Relaxed structures from a DFT study of the etch step (*Si)GeH2F + H(g) → *Si• + GeH3F(g) (H• breaking the last Ge-Si back bond, from the Ge side) on Si(111), with one H on each top Si atom

They can include metastable forms, forms that only their symmetry keeps from distorting, and reference structures, such as a clean host or a free molecule. Many lattices were held, and may come from another functional. Learned potentials proposed many of the starting structures, and made any amorphous part.

A slab (1 F, 1 Ge, 20 H and 54 Si atoms, net moment 1 μB), relaxed in r2SCAN+rVV10 with the first 27 atoms held:
76
Lattice="11.531 0 0 -5.7655 9.9861 0 0 0 27.5" pbc="T T F"
H 1.922 1.11 6
H 5.765 1.11 6
H 9.609 1.11 6
H 0 4.438 6
H 3.844 4.438 6
H 7.687 4.438 6
H -1.922 7.767 6
H 1.922 7.767 6
H 5.766 7.767 6
Si 1.922 1.11 7.496
Si 5.765 1.11 7.496
Si 9.609 1.11 7.496
Si 0 4.438 7.496
Si 3.844 4.438 7.496
Si 7.687 4.438 7.496
Si -1.922 7.767 7.496
Si 1.922 7.767 7.496
Si 5.766 7.767 7.496
Si 0 0 8.28
Si 3.844 0 8.28
Si 7.687 0 8.28
Si -1.922 3.329 8.28
Si 1.922 3.329 8.28
Si 5.766 3.329 8.28
Si -3.844 6.657 8.28
Si 0 6.657 8.28
Si 3.844 6.657 8.28
Si 0.001 -0.001 10.627
Si 7.688 0.002 10.629
Si 1.923 3.326 10.628
Si 5.767 3.328 10.63
Si 9.607 3.327 10.629
Si -3.842 6.656 10.627
Si -0.001 6.658 10.625
Si 3.846 6.657 10.628
Si -1.92 9.984 10.627
Si 0 2.218 11.412
Si 3.846 2.216 11.414
Si 7.687 2.219 11.425
Si -1.92 5.546 11.411
Si 1.922 5.548 11.404
Si 5.769 5.547 11.416
Si -3.842 8.875 11.41
Si 0.002 8.876 11.411
Si 3.844 8.877 11.413
Si -0.001 2.217 13.763
Si 3.847 2.209 13.765
Si 7.685 2.221 13.779
Si -1.927 5.546 13.76
Si 5.774 5.548 13.769
Si 1.913 5.553 13.753
Si -3.839 8.874 13.759
Si -0.001 8.881 13.76
Si 3.845 8.878 13.763
Si 1.92 1.106 14.522
Si 5.768 1.105 14.545
Si 9.61 1.109 14.528
Si -0.003 4.437 14.52
Si 3.837 4.439 14.497
Si 7.692 4.438 14.546
Si -1.917 7.764 14.522
Si 1.921 7.77 14.52
Si 5.768 7.769 14.523
H 1.917 1.095 16.017
H 5.76 1.081 16.036
H 9.619 1.104 16.023
H 0.007 4.442 16.016
H 7.711 4.457 16.037
H -1.918 7.765 16.017
H 1.922 7.759 16.016
H 5.775 7.779 16.018
Ge 3.857 4.404 16.878
F 5.362 3.573 17.267
H 2.761 3.558 17.535
H 3.972 5.769 17.564
H 3.858 4.419 20.024

A slab (1 F, 1 Ge, 20 H and 54 Si atoms, net moment 1 μB), relaxed in r2SCAN+rVV10 with the first 27 atoms held:
76
Lattice="11.531 0 0 -5.7655 9.9861 0 0 0 27.5" pbc="T T F"
H 1.922 1.11 6
H 5.765 1.11 6
H 9.609 1.11 6
H 0 4.438 6
H 3.844 4.438 6
H 7.687 4.438 6
H -1.922 7.767 6
H 1.922 7.767 6
H 5.766 7.767 6
Si 1.922 1.11 7.496
Si 5.765 1.11 7.496
Si 9.609 1.11 7.496
Si 0 4.438 7.496
Si 3.844 4.438 7.496
Si 7.687 4.438 7.496
Si -1.922 7.767 7.496
Si 1.922 7.767 7.496
Si 5.766 7.767 7.496
Si 0 0 8.28
Si 3.844 0 8.28
Si 7.687 0 8.28
Si -1.922 3.329 8.28
Si 1.922 3.329 8.28
Si 5.766 3.329 8.28
Si -3.844 6.657 8.28
Si 0 6.657 8.28
Si 3.844 6.657 8.28
Si 0 0 10.627
Si 7.687 0.002 10.629
Si 1.923 3.328 10.63
Si 5.765 3.329 10.633
Si 9.607 3.327 10.629
Si -3.841 6.658 10.625
Si -0.005 6.66 10.622
Si 3.845 6.657 10.63
Si -1.922 9.983 10.625
Si 0 2.219 11.412
Si 3.845 2.213 11.416
Si 7.687 2.22 11.423
Si -1.921 5.547 11.41
Si 5.771 5.55 11.415
Si 1.916 5.551 11.401
Si -3.843 8.876 11.411
Si 0.001 8.877 11.409
Si 3.844 8.877 11.413
Si 0 2.218 13.763
Si 3.848 2.208 13.774
Si 7.686 2.22 13.777
Si -1.925 5.546 13.758
Si 1.911 5.554 13.755
Si 5.779 5.551 13.773
Si -3.841 8.875 13.762
Si -0.001 8.881 13.758
Si 3.844 8.877 13.763
Si 3.84 4.442 14.414
Si 1.92 1.107 14.526
Si 5.77 1.104 14.543
Si 9.611 1.109 14.526
Si -0.003 4.438 14.52
Si 7.695 4.437 14.543
Si -1.918 7.765 14.52
Si 1.92 7.77 14.52
Si 5.767 7.771 14.526
H 1.915 1.1 16.022
H 5.769 1.076 16.035
H 9.619 1.104 16.022
H -0.001 4.442 16.017
H 7.718 4.453 16.035
H -1.917 7.764 16.016
H 1.917 7.766 16.017
H 5.77 7.777 16.022
F 5.254 3.626 17.148
H 2.647 3.645 17.479
H 3.909 5.851 17.542
Ge 3.89 4.385 17.954
H 4.178 4.177 19.437

A slab (1 F, 1 Ge, 20 H and 54 Si atoms, net moment 1 μB), relaxed in r2SCAN+rVV10 with the first 27 atoms held:
76
Lattice="11.531 0 0 -5.7655 9.9861 0 0 0 27.5" pbc="T T F"
H 1.922 1.11 6
H 5.765 1.11 6
H 9.609 1.11 6
H 0 4.438 6
H 3.844 4.438 6
H 7.687 4.438 6
H -1.922 7.767 6
H 1.922 7.767 6
H 5.766 7.767 6
Si 1.922 1.11 7.496
Si 5.765 1.11 7.496
Si 9.609 1.11 7.496
Si 0 4.438 7.496
Si 3.844 4.438 7.496
Si 7.687 4.438 7.496
Si -1.922 7.767 7.496
Si 1.922 7.767 7.496
Si 5.766 7.767 7.496
Si 0 0 8.28
Si 3.844 0 8.28
Si 7.687 0 8.28
Si -1.922 3.329 8.28
Si 1.922 3.329 8.28
Si 5.766 3.329 8.28
Si -3.844 6.657 8.28
Si 0 6.657 8.28
Si 3.844 6.657 8.28
Si 0 -0.001 10.627
Si 7.688 0.002 10.629
Si 1.923 3.326 10.629
Si 5.767 3.328 10.63
Si 9.608 3.327 10.629
Si -3.842 6.657 10.627
Si 0 6.657 10.625
Si 3.846 6.657 10.629
Si -1.921 9.985 10.627
Si 0 2.218 11.413
Si 3.846 2.216 11.415
Si 7.687 2.219 11.424
Si -1.92 5.546 11.41
Si 1.922 5.547 11.407
Si 5.769 5.547 11.415
Si -3.842 8.876 11.411
Si 0.002 8.875 11.41
Si 3.844 8.876 11.413
Si 0 2.217 13.763
Si 3.848 2.209 13.767
Si 7.685 2.22 13.778
Si -1.925 5.547 13.758
Si 5.776 5.549 13.767
Si 1.915 5.551 13.756
Si -3.84 8.874 13.761
Si -0.001 8.879 13.758
Si 3.845 8.877 13.763
Si 1.92 1.106 14.524
Si 5.769 1.103 14.542
Si 9.61 1.109 14.528
Si -0.003 4.437 14.521
Si 3.842 4.439 14.499
Si 7.694 4.438 14.542
Si -1.918 7.764 14.522
Si 1.921 7.769 14.521
Si 5.767 7.769 14.524
H 1.917 1.1 16.019
H 5.763 1.074 16.032
H 9.619 1.104 16.023
H 0.003 4.442 16.017
H 7.716 4.458 16.033
H -1.917 7.764 16.017
H 1.92 7.762 16.017
H 5.771 7.775 16.019
Ge 3.894 4.405 16.88
F 5.386 3.544 17.256
H 2.791 3.585 17.557
H 4.05 5.768 17.562
H 3.858 4.399 19.951
